Relaxed structures from a DFT study of the asymmetric 75° grain boundary (1 -4 2)/(-1 0 6) in L10 TiAl

They can include metastable forms and reference structures, such as a clean host or a free molecule. Learned potentials proposed many of the starting structures, and made any amorphous part.

A form of the boundary (144 Al and 144 Ti atoms), relaxed in r2SCAN:
288
Lattice="8.5173 0 -0.0002 2.866 17.3446 0.0093 3.1891 4.7238 31.7998" pbc="T T T"
Al 0 0 0
Al 3.796 5.791 0.003
Ti 6.169 4.268 0.316
Ti 9.923 10.046 0.328
Ti 5.234 15.813 0.308
Al 8.533 2.727 0.627
Al 3.793 8.52 0.649
Al 7.571 14.283 0.642
Ti 2.367 1.213 0.955
Ti 6.15 7.004 0.95
Ti 9.939 12.776 0.971
Al 8.548 5.488 1.267
Al 3.78 11.263 1.303
Al 7.587 17.028 1.279
Ti 6.157 9.735 1.633
Ti 9.912 15.499 1.633
Ti 2.364 3.949 1.673
Al 8.512 8.247 1.933
Al 3.783 14.001 1.942
Al 4.733 2.48 1.971
Ti 7.075 0.882 2.295
Ti 2.357 6.695 2.292
Ti 6.117 12.47 2.283
Al 4.717 5.175 2.619
Al 8.487 10.968 2.63
Al 3.779 16.754 2.595
Ti 7.143 3.662 2.826
Ti 2.342 9.457 2.879
Ti 6.136 15.209 2.935
Al 0.937 2.1 3.208
Al 4.716 7.884 3.243
Al 8.467 13.695 3.278
Ti 3.331 0.649 3.446
Ti 7.133 6.428 3.474
Ti 2.361 12.188 3.588
Al 4.711 10.714 3.917
Al 8.484 16.396 3.875
Al 9.485 4.885 3.965
Ti 10.847 14.966 4.146
Ti 7.019 9.123 4.313
Al 5.678 1.839 4.502
Ti 3.297 3.335 4.548
Al 9.434 7.705 4.484
Al 4.685 13.409 4.558
Ti 7.063 11.892 4.916
Al 5.782 4.594 5.001
Ti 3.22 6.041 5.061
Al 4.677 16.204 5.092
Al 9.432 10.366 5.206
Ti 8.06 3.048 5.332
Ti 10.708 17.598 5.26
Ti 3.337 8.924 5.396
Al 1.767 1.461 5.661
Al 5.614 7.225 5.819
Al 9.451 13.215 5.77
Ti 6.827 14.638 5.798
Ti 7.023 17.412 5.912
Ti 8.021 6.026 6.049
Ti 3.236 11.74 6.382
Al 5.61 10.172 6.537
Al 9.156 15.726 6.496
Ti 3.199 14.655 6.68
Ti 1.603 4.248 6.992
Al 10.239 7.289 6.952
Al 5.64 12.641 7.178
Ti 6.054 1.565 7.283
Ti 4.492 4.531 7.27
Ti 7.796 8.728 7.345
Al 8.358 11.584 7.382
Al 7.281 4.088 7.569
Al 10.476 9.743 7.635
Al 8.731 1.713 7.658
Al 3.35 1.939 7.651
Ti 4.264 8.322 7.836
Ti 4.754 16.688 7.971
Ti 7.427 16.708 8.436
Ti 10.438 16.686 8.503
Al 6.051 6.411 8.611
Ti 10.102 13.768 8.673
Al 8.702 6.26 8.76
Al 3.014 6.196 8.856
Ti 7.328 13.807 8.905
Ti 4.394 13.928 9.044
Ti 4.137 10.96 9.239
Ti 6.955 10.902 9.503
Al 5.799 3.593 9.555
Al 3.006 3.684 9.565
Al 8.821 3.658 9.653
Ti 9.831 11.135 9.69
Ti 10.162 8.322 10.031
Al 8.826 18.332 10.125
Al 5.931 18.33 10.189
Al 11.713 18.322 10.219
Ti 7.29 8.213 10.296
Ti 4.469 8.274 10.384
Al 5.906 15.644 10.614
Al 8.785 15.576 10.641
Al 11.588 15.599 10.698
Ti 4.512 5.534 10.978
Ti 7.304 5.524 11.093
Ti 10.127 5.585 11.077
Al 5.788 12.822 11.192
Al 8.597 12.897 11.234
Al 11.464 12.865 11.197
Ti 1.646 2.784 11.832
Ti 4.481 2.806 11.811
Ti 7.3 2.795 11.787
Al 2.954 10.147 11.832
Al 5.786 10.147 11.874
Al 8.622 10.109 11.877
Ti 7.349 17.369 12.338
Ti 10.199 17.353 12.334
Ti 4.525 17.37 12.461
Al 3.009 7.438 12.571
Al 5.878 7.405 12.602
Al 8.728 7.448 12.574
Ti 4.432 14.626 12.868
Ti 7.274 14.651 12.925
Ti 10.108 14.657 13.011
Al 3.053 4.69 13.301
Al 5.869 4.675 13.313
Al 8.717 4.663 13.316
Ti 7.218 11.941 13.545
Ti 10.066 11.935 13.47
Ti 4.396 11.952 13.599
Al 5.92 19.212 14.018
Al 8.746 19.201 14.005
Al 11.565 19.206 14.015
Ti 4.434 9.243 14.144
Ti 7.284 9.239 14.192
Ti 10.12 9.265 14.255
Al 8.711 16.467 14.639
Al 5.887 16.442 14.656
Al 11.564 16.445 14.653
Ti 10.135 6.536 14.824
Ti 4.452 6.542 14.899
Ti 7.299 6.517 14.863
Al 5.851 13.748 15.257
Al 8.689 13.727 15.263
Al 11.524 13.73 15.265
Ti 4.446 3.766 15.528
Ti 7.271 3.756 15.54
Ti 10.115 3.773 15.545
Al 5.868 11.029 15.901
Al 11.544 11.043 15.898
Al 8.704 11.057 15.896
Ti 4.456 18.313 16.252
Ti 7.301 18.329 16.258
Ti 10.126 18.32 16.27
Al 8.72 8.337 16.54
Al 3.048 8.355 16.532
Al 5.883 8.359 16.534
Ti 10.12 15.544 16.898
Ti 7.272 15.568 16.934
Ti 4.437 15.55 16.973
Al 3.007 5.64 17.144
Al 8.684 5.643 17.141
Al 5.86 5.618 17.158
Ti 4.451 12.82 17.542
Ti 7.288 12.847 17.605
Ti 10.138 12.842 17.653
Al 3.007 2.879 17.783
Al 5.826 2.885 17.792
Al 8.652 2.873 17.78
Ti 10.176 10.134 18.199
Ti 7.353 10.145 18.253
Ti 4.506 10.151 18.327
Al 5.854 17.423 18.481
Al 8.703 17.41 18.484
Al 11.518 17.396 18.496
Ti 4.463 7.428 18.786
Ti 7.298 7.434 18.872
Ti 10.14 7.46 18.929
Al 5.844 14.638 19.223
Al 11.562 14.648 19.226
Al 8.693 14.68 19.195
Ti 10.046 4.715 19.336
Ti 4.372 4.733 19.463
Ti 7.223 4.717 19.459
Al 8.785 11.938 19.923
Al 5.95 11.976 19.92
Al 11.618 11.938 19.965
Ti 7.272 19.291 20.01
Ti 10.091 19.279 19.987
Ti 12.925 19.301 19.965
Al 3.107 9.221 20.601
Al 5.975 9.189 20.564
Al 8.783 9.263 20.605
Ti 4.445 16.5 20.72
Ti 7.268 16.562 20.704
Ti 10.059 16.552 20.819
Al 2.983 6.487 21.1
Al 8.666 6.442 21.183
Al 5.787 6.51 21.157
Ti 10.102 13.812 21.414
Ti 7.282 13.872 21.501
Al 2.858 3.764 21.578
Al 8.641 3.756 21.608
Al 5.746 3.754 21.672
Ti 4.409 13.764 21.766
Ti 4.74 10.95 22.107
Al 5.751 18.428 22.145
Al 11.565 18.401 22.232
Al 8.773 18.493 22.243
Ti 7.617 11.184 22.295
Ti 10.435 11.126 22.558
Ti 10.178 8.157 22.753
Ti 7.243 8.279 22.893
Al 11.558 15.89 22.941
Al 5.869 15.826 23.037
Ti 4.469 8.318 23.124
Al 8.521 15.675 23.187
Ti 4.133 5.399 23.294
Ti 7.145 5.378 23.361
Ti 9.818 5.398 23.826
Ti 10.307 13.763 23.961
Al 11.222 20.147 24.146
Al 5.84 20.373 24.14
Al 4.096 12.342 24.162
Al 7.29 17.997 24.228
Al 6.214 10.501 24.415
Ti 6.775 13.357 24.452
Ti 10.08 17.555 24.527
Ti 8.518 20.521 24.514
Al 8.931 9.445 24.619
Al 4.333 14.797 24.845
Ti 12.969 17.838 24.805
Ti 11.373 7.431 25.117
Al 5.415 6.36 25.302
Al 8.962 11.914 25.26
Ti 11.336 10.345 25.415
Ti 6.55 16.06 25.748
Ti 7.548 4.674 25.886
Ti 7.744 7.447 25.999
Al 5.12 8.871 26.028
Al 8.957 14.861 25.979
Al 12.804 20.625 26.136
Ti 11.235 13.162 26.401
Ti 3.863 4.488 26.537
Ti 6.511 19.038 26.466
Al 5.139 11.719 26.592
Al 9.895 5.882 26.705
Ti 11.351 16.044 26.737
Al 8.789 17.492 26.796
Ti 7.508 10.193 26.882
Al 9.887 8.677 27.24
Ti 11.275 18.751 27.25
Al 5.137 14.381 27.314
Al 8.893 20.247 27.295
Ti 7.553 12.963 27.485
Ti 3.725 7.12 27.651
Al 5.087 17.201 27.833
Al 6.088 5.69 27.922
Al 9.86 11.372 27.88
Ti 12.211 9.897 28.209
Ti 7.438 15.657 28.323
Ti 11.24 21.436 28.351
Al 6.105 8.39 28.519
Al 9.856 14.201 28.554
Al 13.635 19.985 28.59
Ti 8.436 6.876 28.862
Ti 12.229 12.628 28.918
Ti 7.429 18.424 28.972
Al 10.793 5.331 29.203
Al 6.084 11.118 29.167
Al 9.854 16.911 29.179
Ti 8.455 9.615 29.514
Ti 12.215 15.39 29.505
Ti 7.497 21.204 29.502
Al 9.839 19.606 29.827
Al 10.789 8.085 29.855
Al 6.059 13.839 29.864
Ti 12.208 18.137 30.124
Ti 4.66 6.587 30.164
Ti 8.414 12.351 30.164
Al 6.984 5.057 30.519
Al 10.791 10.823 30.494
Al 6.023 16.598 30.53
Ti 4.632 9.31 30.826
Ti 8.421 15.081 30.847
Ti 12.205 20.872 30.842
Al 10.779 13.566 31.148
Al 7 7.803 31.155
Al 6.038 19.359 31.171
Ti 9.337 6.273 31.49
Ti 4.649 12.04 31.47
Ti 8.403 17.818 31.481
Al 10.775 16.295 31.794

A form of the boundary (144 Al and 144 Ti atoms), relaxed in r2SCAN:
288
Lattice="8.5173 0 -0.0066 2.866 17.3446 -0.0024 3.3381 4.2479 31.9338" pbc="T T T"
Al 0 0 0
Al 3.799 5.767 0.082
Ti 9.917 10.055 0.278
Ti 5.217 15.817 0.293
Ti 6.193 4.258 0.37
Al 7.57 14.302 0.591
Al 8.534 2.715 0.678
Al 3.785 8.518 0.677
Ti 9.934 12.799 0.905
Ti 2.363 1.202 0.984
Ti 6.155 7 0.991
Al 8.561 5.479 1.322
Al 3.758 11.256 1.257
Al 7.587 17.033 1.276
Ti 6.167 9.743 1.582
Ti 9.923 15.525 1.594
Ti 2.366 3.937 1.71
Al 8.523 8.235 1.918
Al 3.762 14.014 1.909
Al 4.733 2.471 2.013
Ti 6.098 12.489 2.187
Ti 7.068 0.899 2.33
Ti 2.364 6.668 2.387
Al 8.496 10.982 2.517
Al 3.773 16.741 2.621
Al 4.726 5.179 2.673
Ti 7.134 3.66 2.906
Ti 2.302 9.449 2.895
Ti 6.147 15.203 2.897
Al 0.942 2.088 3.243
Al 8.492 13.718 3.189
Al 4.722 7.887 3.278
Ti 3.333 0.618 3.482
Ti 7.161 6.431 3.507
Ti 2.344 12.19 3.524
Al 4.685 10.698 3.835
Al 8.495 16.405 3.855
Al 9.5 4.876 4.05
Ti 7.07 9.156 4.209
Ti 10.809 14.933 4.163
Ti 3.296 3.38 4.467
Al 9.431 7.675 4.54
Al 4.657 13.413 4.512
Al 5.653 1.873 4.624
Ti 7.029 11.942 4.688
Al 5.785 4.669 5.078
Al 9.389 10.42 5.117
Al 4.689 16.137 5.15
Ti 10.742 17.577 5.193
Ti 8.081 2.979 5.405
Ti 3.229 6.023 5.408
Ti 3.278 8.929 5.372
Ti 6.959 14.605 5.63
Al 1.847 1.46 5.681
Al 9.411 13.133 5.775
Al 5.645 7.381 5.861
Ti 7.07 17.364 5.959
Ti 7.994 5.967 6.103
Al 5.604 10.164 6.331
Ti 3.165 11.674 6.433
Al 9.23 15.708 6.444
Ti 3.205 14.493 6.745
Al 5.578 12.764 6.994
Ti 1.594 4.116 7.069
Al 10.1 7.337 7.091
Ti 4.485 3.959 7.231
Ti 7.898 11.463 7.176
Ti 6.091 1.318 7.423
Al 7.247 3.997 7.624
Ti 7.537 8.574 7.624
Al 10.075 9.858 7.626
Al 8.776 1.478 7.67
Ti 4.001 8.544 7.813
Al 3.292 1.573 7.866
Ti 4.791 16.372 8.093
Ti 5.905 6.341 8.51
Ti 7.475 16.389 8.463
Ti 10.46 16.387 8.593
Al 3.143 6.033 8.698
Ti 10.014 13.284 8.688
Al 8.615 6.116 8.812
Ti 5.869 10.674 9.042
Ti 7.272 13.336 9.129
Ti 4.305 13.503 9.141
Al 3.164 10.77 9.414
Al 5.817 3.405 9.612
Al 3.032 3.476 9.613
Al 8.537 10.61 9.595
Al 8.835 3.427 9.682
Ti 10.203 8.198 10.035
Al 8.831 18.063 10.182
Al 11.76 18.068 10.243
Ti 4.495 8.15 10.319
Al 5.973 18.024 10.298
Ti 7.343 8.072 10.381
Al 5.933 15.328 10.681
Al 8.821 15.253 10.698
Al 11.64 15.321 10.768
Ti 4.516 5.349 11.012
Ti 10.164 5.377 11.043
Ti 7.307 5.312 11.097
Al 5.864 12.546 11.336
Al 8.762 12.614 11.417
Al 11.507 12.615 11.393
Ti 7.341 2.533 11.818
Ti 1.68 2.542 11.865
Ti 4.512 2.553 11.855
Al 3.06 9.899 12.043
Al 5.94 9.917 11.978
Al 8.803 9.873 12.094
Ti 7.403 17.095 12.414
Ti 10.241 17.09 12.359
Ti 4.562 17.121 12.515
Al 3.062 7.227 12.612
Al 5.903 7.197 12.65
Al 8.783 7.202 12.632
Ti 4.497 14.4 12.965
Ti 7.337 14.396 12.985
Ti 10.175 14.432 13.103
Al 5.911 4.43 13.342
Al 8.762 4.423 13.335
Al 3.089 4.452 13.324
Ti 4.506 11.71 13.692
Ti 7.327 11.709 13.697
Ti 10.172 11.716 13.698
Al 8.803 18.949 14.061
Al 5.967 18.96 14.07
Al 11.614 18.957 14.068
Ti 4.506 8.992 14.308
Ti 7.346 8.98 14.296
Ti 10.194 8.991 14.364
Al 5.952 16.214 14.729
Al 8.778 16.243 14.717
Al 11.622 16.233 14.726
Ti 7.341 6.256 14.913
Ti 10.177 6.274 14.885
Ti 4.499 6.276 14.957
Al 5.928 13.534 15.33
Al 8.746 13.523 15.34
Al 11.616 13.527 15.336
Ti 4.499 3.506 15.568
Ti 7.329 3.507 15.595
Ti 10.176 3.52 15.602
Al 5.935 10.794 15.964
Al 8.762 10.798 15.973
Al 11.607 10.796 15.962
Ti 4.52 18.072 16.335
Ti 7.368 18.085 16.341
Ti 10.198 18.086 16.368
Al 3.081 8.065 16.601
Al 5.951 8.069 16.596
Al 8.769 8.058 16.606
Ti 7.355 15.337 17.024
Ti 10.197 15.316 16.98
Ti 4.52 15.318 17.052
Al 5.919 5.349 17.219
Al 3.075 5.359 17.21
Al 8.744 5.378 17.207
Ti 4.503 12.601 17.572
Ti 7.351 12.612 17.641
Ti 10.191 12.6 17.628
Al 3.083 2.635 17.868
Al 5.893 2.643 17.875
Al 8.73 2.632 17.866
Ti 4.525 9.876 18.238
Ti 7.37 9.883 18.24
Ti 10.19 9.883 18.245
Al 11.607 17.14 18.612
Al 5.935 17.169 18.601
Al 8.786 17.162 18.595
Ti 4.522 7.16 18.833
Ti 7.36 7.196 18.951
Ti 10.2 7.192 18.972
Al 5.914 14.39 19.305
Al 8.794 14.395 19.287
Al 11.634 14.365 19.325
Ti 10.134 4.471 19.422
Ti 7.293 4.497 19.523
Ti 4.455 4.502 19.578
Al 5.894 11.719 19.843
Al 11.637 11.693 19.893
Al 8.757 11.675 19.958
Ti 10.185 19.039 20.082
Ti 7.356 19.059 20.119
Ti 13.016 19.05 20.072
Al 3.19 8.977 20.543
Al 5.935 8.978 20.519
Al 8.833 9.046 20.601
Ti 7.389 16.28 20.839
Ti 4.532 16.215 20.893
Ti 10.181 16.243 20.924
Al 3.057 6.271 21.169
Al 5.875 6.339 21.239
Al 8.764 6.264 21.255
Al 8.723 3.568 21.638
Ti 10.202 13.442 21.617
Ti 7.354 13.52 21.555
Al 2.937 3.524 21.693
Al 5.866 3.529 21.754
Ti 4.493 13.394 21.901
Al 6.16 10.982 22.341
Al 11.664 18.116 22.323
Al 5.862 18.165 22.255
Al 8.879 18.187 22.325
Al 11.532 10.822 22.522
Ti 10.392 8.089 22.795
Ti 7.425 8.256 22.807
Ti 8.828 10.918 22.895
Al 6.082 15.476 23.124
Ti 4.682 8.308 23.248
Al 11.553 15.559 23.239
Ti 4.236 5.205 23.343
Ti 8.791 15.251 23.427
Ti 7.222 5.203 23.473
Ti 9.906 5.22 23.844
Ti 10.696 13.048 24.123
Al 11.405 20.019 24.07
Al 4.621 11.734 24.31
Ti 7.16 13.019 24.313
Al 7.45 17.595 24.312
Al 5.92 20.114 24.266
Ti 8.605 20.274 24.514
Ti 10.212 17.633 24.705
Ti 6.798 10.129 24.761
Al 4.597 14.255 24.845
Al 9.119 8.828 24.943
Ti 13.103 17.476 24.868
Ti 11.491 7.099 25.191
Al 5.466 5.884 25.492
Ti 11.532 9.919 25.504
Al 9.093 11.428 25.606
Ti 6.703 15.625 25.833
Ti 7.626 4.228 25.977
Al 9.052 14.211 26.075
Al 5.285 8.459 26.162
Ti 7.738 6.987 26.306
Al 12.85 20.132 26.255
Ti 11.467 15.569 26.529
Ti 6.615 18.613 26.532
Ti 11.419 12.663 26.564
Ti 3.955 4.015 26.743
Al 10.008 5.455 26.786
Al 5.308 11.172 26.819
Al 8.912 16.923 26.858
Ti 7.667 9.65 27.249
Al 9.044 19.719 27.312
Al 10.04 8.18 27.424
Al 5.266 13.917 27.397
Ti 11.4 18.212 27.469
Ti 7.627 12.436 27.728
Ti 3.888 6.659 27.773
Al 5.197 16.716 27.886
Al 6.202 5.187 28.081
Al 10.012 10.894 28.101
Ti 12.353 9.402 28.412
Ti 7.536 15.161 28.43
Ti 11.363 20.974 28.455
Al 6.205 7.874 28.747
Al 9.975 13.705 28.658
Al 13.754 19.504 28.693
Ti 8.55 6.389 29.039
Ti 12.395 12.143 29.042
Ti 7.563 17.932 29.03
Al 10.924 4.851 29.316
Al 9.97 16.413 29.264
Al 6.201 10.61 29.419
Ti 12.333 14.924 29.549
Ti 7.629 20.693 29.607
Ti 8.599 9.103 29.749
Al 9.963 19.121 29.923
Al 10.934 7.578 30.028
Al 6.174 13.357 30.019
Ti 12.331 17.656 30.227
Ti 4.774 6.067 30.342
Ti 8.53 11.849 30.354
Al 6.136 16.113 30.614
Al 7.109 4.559 30.66
Al 10.939 10.336 30.68
Ti 8.542 14.592 30.945
Ti 4.763 8.794 31.032
Ti 12.334 20.39 30.952
Al 7.127 7.29 31.346
Al 10.912 13.074 31.259
Al 6.163 18.877 31.259
Ti 9.479 5.775 31.644
Ti 8.503 17.334 31.566
Ti 4.78 11.537 31.658
Al 10.898 15.825 31.854

A form of the boundary (150 Al and 150 Ti atoms), relaxed in r2SCAN:
300
Lattice="8.5173 0 0.0001 2.866 17.3446 -0.0163 -0.5329 -0.1958 33.212" pbc="T T T"
Ti 1.433 8.672 0
Ti 5.228 14.454 0.024
Al 8.52 1.371 0.31
Al 3.788 7.155 0.329
Al 7.591 12.935 0.334
Ti 6.15 5.626 0.627
Ti 9.944 11.41 0.664
Ti 5.209 17.189 0.651
Al 8.518 4.106 0.945
Al 3.791 9.878 0.982
Al 7.588 15.679 0.968
Ti 2.357 2.581 1.287
Ti 6.165 8.366 1.292
Ti 9.949 14.151 1.306
Al 4.705 1.068 1.608
Al 8.522 6.848 1.608
Al 3.786 12.628 1.641
Ti 2.338 5.319 1.933
Ti 9.947 16.896 1.935
Ti 6.163 11.113 1.956
Al 4.711 3.804 2.259
Al 8.516 9.579 2.282
Al 3.767 15.365 2.289
Ti 7.058 2.28 2.554
Ti 6.136 13.854 2.598
Ti 2.37 8.042 2.662
Al 0.909 0.767 2.906
Al 4.73 6.529 2.921
Al 8.515 12.325 2.918
Ti 7.118 4.983 3.196
Ti 2.354 10.802 3.235
Ti 6.119 16.593 3.233
Al 4.754 9.248 3.548
Al 8.513 15.078 3.545
Al 0.906 3.518 3.567
Ti 3.262 1.976 3.9
Ti 7.102 7.742 3.857
Ti 2.351 13.544 3.922
Al 5.622 0.515 4.195
Al 9.446 6.234 4.242
Al 4.718 12.052 4.249
Ti 3.218 4.732 4.513
Ti 7.073 10.517 4.582
Ti 10.834 16.297 4.552
Al 5.62 3.213 4.847
Al 9.463 8.98 4.914
Al 4.657 14.787 4.882
Ti 7.975 1.752 5.095
Ti 7.078 13.258 5.126
Al 5.685 5.901 5.4
Ti 3.456 7.367 5.393
Al 1.793 0.171 5.528
Al 9.442 11.689 5.492
Ti 3.395 10.161 5.702
Ti 7.076 16.071 5.728
Ti 7.919 4.48 5.991
Al 5.711 8.659 6.091
Al 1.83 2.979 6.176
Al 9.393 14.496 6.188
Al 7.972 7.171 6.33
Al 6.562 0.031 6.71
Ti 4.132 1.439 6.654
Ti 3.216 12.924 6.667
Al 1.738 5.537 6.838
Al 5.674 11.41 6.897
Ti 4.224 4.35 7.031
Al 5.687 14.244 7.237
Ti 3.062 15.766 7.348
Al 6.505 2.619 7.385
Al 1.791 8.263 7.366
Ti 0.366 1.29 7.606
Ti 7.829 9.606 7.62
Ti 8.078 12.576 7.668
Al 1.886 10.803 7.789
Al 5.449 16.908 8.056
Ti 5.861 6.61 8.193
Ti 4.292 9.301 8.179
Ti 7.943 15.863 8.26
Ti 3.155 6.507 8.801
Ti 8.552 6.662 8.828
Ti 2.464 3.629 9.084
Al 9.875 14.043 9.086
Ti 8.277 3.684 9.278
Al 4.013 14.065 9.275
Ti 5.369 3.888 9.446
Ti 6.853 0.836 9.49
Al 6.729 13.957 9.526
Ti 4.164 1.142 9.589
Al 6.604 11.247 9.682
Al 3.774 11.448 9.775
Al 9.398 11.425 9.942
Al 1.275 1.09 10.007
Ti 1.401 8.651 10.055
Al 6.905 8.523 10.172
Al 4.16 8.318 10.537
Ti 2.613 15.991 10.651
Ti 5.461 15.978 10.754
Al 6.914 5.739 10.911
Ti 8.301 16.015 10.858
Al 1.333 5.706 10.959
Al 4.115 5.672 11.118
Ti 5.305 13.085 11.537
Ti 2.528 13.187 11.541
Ti 8.226 13.155 11.468
Al 6.848 2.988 11.63
Al 3.952 3.041 11.691
Al 1.178 3.111 11.738
Ti 2.494 10.342 11.972
Ti 5.355 10.296 11.983
Ti 8.174 10.334 12.029
Al 3.974 0.398 12.385
Al 6.871 0.382 12.378
Al 1.15 0.344 12.49
Ti 8.36 7.605 12.471
Ti 2.664 7.565 12.608
Ti 5.55 7.582 12.734
Al 3.984 15.009 13.032
Al 6.811 14.972 13.038
Al 9.688 15.011 13.049
Ti 5.486 4.849 13.27
Ti 8.306 4.915 13.302
Ti 2.62 4.89 13.397
Al 3.941 12.132 13.699
Al 6.803 12.155 13.687
Al 9.626 12.159 13.687
Ti 2.584 2.194 14.024
Ti 5.43 2.176 14.012
Ti 8.248 2.205 14.011
Al 3.99 9.425 14.296
Al 6.857 9.431 14.312
Al 9.667 9.43 14.286
Ti 5.443 16.773 14.646
Ti 8.274 16.783 14.624
Ti 2.592 16.796 14.685
Al 1.183 6.751 14.94
Al 4.057 6.716 14.962
Al 6.905 6.727 14.961
Ti 2.558 14.01 15.281
Ti 5.401 14.007 15.284
Ti 8.239 14.022 15.295
Al 1.176 4.01 15.636
Al 4.045 4.003 15.641
Al 6.866 4.02 15.63
Ti 5.38 11.267 15.934
Ti 2.552 11.257 15.975
Ti 8.221 11.27 15.973
Al 1.17 1.273 16.286
Al 4.005 1.265 16.288
Al 6.837 1.278 16.284
Ti 2.573 8.551 16.579
Ti 5.425 8.559 16.606
Ti 8.277 8.567 16.633
Al 4.014 15.84 16.928
Al 9.681 15.845 16.926
Al 6.846 15.853 16.924
Ti 2.63 5.848 17.239
Ti 8.299 5.86 17.236
Ti 5.471 5.851 17.278
Al 3.985 13.098 17.582
Al 6.805 13.114 17.571
Al 9.675 13.107 17.576
Ti 2.612 3.095 17.917
Ti 5.449 3.11 17.928
Ti 8.292 3.107 17.931
Al 6.794 10.401 18.249
Al 3.945 10.39 18.251
Al 9.668 10.367 18.272
Ti 8.259 0.321 18.527
Ti 2.576 0.334 18.588
Ti 5.408 0.344 18.566
Al 1.184 7.688 18.926
Al 3.994 7.686 18.899
Al 6.86 7.692 18.916
Ti 2.603 14.913 19.201
Ti 5.42 14.942 19.2
Ti 8.266 14.924 19.188
Al 1.225 4.959 19.525
Al 4.048 4.962 19.525
Al 6.91 4.985 19.513
Ti 8.231 12.227 19.814
Ti 2.544 12.202 19.91
Ti 5.364 12.268 19.942
Al 1.163 2.106 20.162
Al 4.039 2.145 20.173
Al 6.867 2.109 20.18
Ti 5.301 9.535 20.478
Ti 8.186 9.552 20.604
Ti 2.491 9.512 20.741
Al 9.701 16.774 20.722
Al 3.98 16.736 20.834
Al 6.877 16.719 20.827
Ti 2.677 6.784 21.183
Ti 5.496 6.821 21.229
Ti 8.356 6.776 21.24
Al 9.672 14.007 21.474
Al 6.899 14.077 21.521
Al 4.003 14.13 21.582
Ti 8.323 3.93 21.671
Ti 2.625 3.962 21.744
Ti 5.545 4.033 21.675
Al 6.735 11.445 22.093
Al 3.936 11.378 22.301
Al 9.518 11.412 22.252
Ti 2.549 1.103 22.354
Ti 5.39 1.139 22.457
Ti 8.237 1.126 22.56
Al 6.691 8.8 22.675
Al 3.946 8.595 23.04
Ti 9.45 8.467 23.157
Al 9.575 16.028 23.205
Al 1.453 5.693 23.27
Al 7.076 5.67 23.437
Al 4.246 5.87 23.529
Ti 6.687 15.976 23.623
Al 4.122 3.16 23.686
Ti 3.998 16.282 23.722
Ti 5.481 13.23 23.766
Al 6.838 3.053 23.937
Ti 2.573 13.434 23.934
Al 0.976 3.075 24.126
Ti 8.386 13.488 24.127
Ti 2.299 10.456 24.384
Ti 7.695 10.61 24.411
Ti 2.908 1.255 24.952
Ti 6.559 7.816 25.033
Ti 4.989 10.507 25.019
Al 5.402 0.209 25.156
Al 8.964 6.315 25.423
Ti 2.773 4.541 25.544
Ti 3.022 7.511 25.592
Ti 10.484 15.827 25.606
Al 9.059 8.854 25.845
Al 4.345 14.498 25.827
Ti 7.788 1.351 25.864
Al 5.163 2.874 25.975
Ti 6.627 12.767 26.181
Al 5.177 5.708 26.315
Al 9.112 11.581 26.374
Ti 7.634 4.194 26.545
Al 4.288 17.087 26.501
Ti 6.719 15.679 26.558
Al 2.878 9.947 26.882
Al 1.457 2.621 27.024
Al 9.02 14.138 27.036
Al 5.14 8.459 27.121
Ti 2.932 12.637 27.221
Ti 3.774 1.046 27.483
Ti 7.456 6.956 27.509
Al 1.409 5.429 27.72
Al 9.058 16.947 27.684
Ti 7.395 9.75 27.819
Al 5.165 11.216 27.812
Ti 3.773 3.859 28.085
Ti 2.875 15.366 28.117
Al 6.194 2.331 28.329
Al 1.388 8.138 28.298
Al 5.23 13.905 28.365
Ti 3.778 6.6 28.63
Ti 0.017 0.82 28.66
Ti 7.633 12.385 28.699
Al 6.133 5.066 28.963
Al 1.405 10.883 28.97
Al 5.229 16.602 29.017
Ti 8.5 3.574 29.29
Ti 7.589 15.142 29.311
Ti 3.748 9.376 29.354
Al 9.945 13.6 29.644
Al 2.338 2.04 29.667
Al 6.096 7.87 29.663
Ti 4.732 0.525 29.979
Ti 8.496 6.316 29.977
Ti 3.732 12.135 30.016
Al 2.336 4.793 30.294
Al 6.121 10.589 30.291
Al 9.942 16.35 30.306
Ti 4.715 3.264 30.614
Ti 8.481 9.076 30.55
Ti 3.793 14.837 30.658
Al 7.083 1.752 30.923
Al 2.334 7.538 30.929
Al 6.139 13.313 30.953
Ti 0.904 0.221 31.277
Ti 4.688 6.004 31.256
Ti 8.513 11.799 31.279
Al 7.065 4.49 31.571
Al 2.329 10.27 31.604
Al 6.146 16.05 31.603
Ti 0.902 2.967 31.906
Ti 4.686 8.752 31.919
Ti 8.494 14.536 31.924
Al 3.262 1.438 32.244
Al 7.06 7.24 32.229
Al 2.333 13.011 32.267
Ti 0.906 5.708 32.548
Ti 5.642 -0.071 32.561
Ti 4.701 11.491 32.585
Al 3.26 4.182 32.878
Al 7.063 9.962 32.882
Al 2.331 15.746 32.902
Ti 5.623 2.664 33.188
